Relaxed point defects in MgMoO4 (P2/c)

Each is one defect in a periodic cell, named by the atoms that it adds and removes. Nearby atoms may have rearranged, and its site needn't be the most stable one. Unless it was free, the lattice is the bulk crystal's, which may come from another functional.

One interstitial He atom (HeMg8Mo8O32), relaxed in r2SCAN with the lattice free:
49
Lattice="-4.6216 -5.7148 4.9718 -4.8016 5.7613 4.8523 -0.3015 23.0541 -10.073" pbc="T T T"
O -1.428 22.377 -8.117
O -1.553 19.615 -7.885
Mo -2.507 19.163 -6.38
O -1.535 15.033 -5.418
O -3.632 19.639 -4.87
O -3.857 22.406 -4.704
O -3.792 16.55 -4.646
Mo -2.639 15.452 -3.874
Mg -4.914 18.368 -3.871
Mg -5.009 24.083 -3.918
O -6.142 22.375 -3.214
O -1.286 10.845 -3.093
O -6.267 19.602 -2.955
O -1.365 8.109 -2.754
O -3.591 15.036 -2.354
O -3.702 12.287 -2.097
Mg -4.855 10.578 -1.384
Mg -4.922 16.321 -1.445
Mo -7.207 19.135 -1.448
Mo -2.346 7.629 -1.274
O -5.977 12.324 -0.67
O -6.077 18.012 -0.685
O -6.239 15.097 -0.485
O -1.391 3.535 -0.371
O -8.306 19.564 0.089
O -3.456 8.088 0.238
O -3.717 10.88 0.338
O -3.613 5.125 0.398
Mo -7.351 15.567 1.028
He -7.198 12.369 1.08
Mg -4.857 12.577 1.109
Mo -2.481 3.998 1.155
Mg -4.765 6.825 1.163
O -5.988 10.777 1.817
O -6.123 8.056 2.091
O -8.299 15.103 2.531
O -3.333 -2.179 2.732
O -3.423 3.539 2.664
O -8.417 12.357 2.845
O -3.559 0.767 2.924
Mg -4.784 4.789 3.575
Mo -7.069 7.612 3.61
Mg -4.699 -0.944 3.653
O -5.846 0.764 4.435
O -5.925 6.496 4.368
O -6.11 3.589 4.556
O -8.161 8.08 5.131
Mo -7.196 4.055 6.076
O -8.262 0.803 7.84
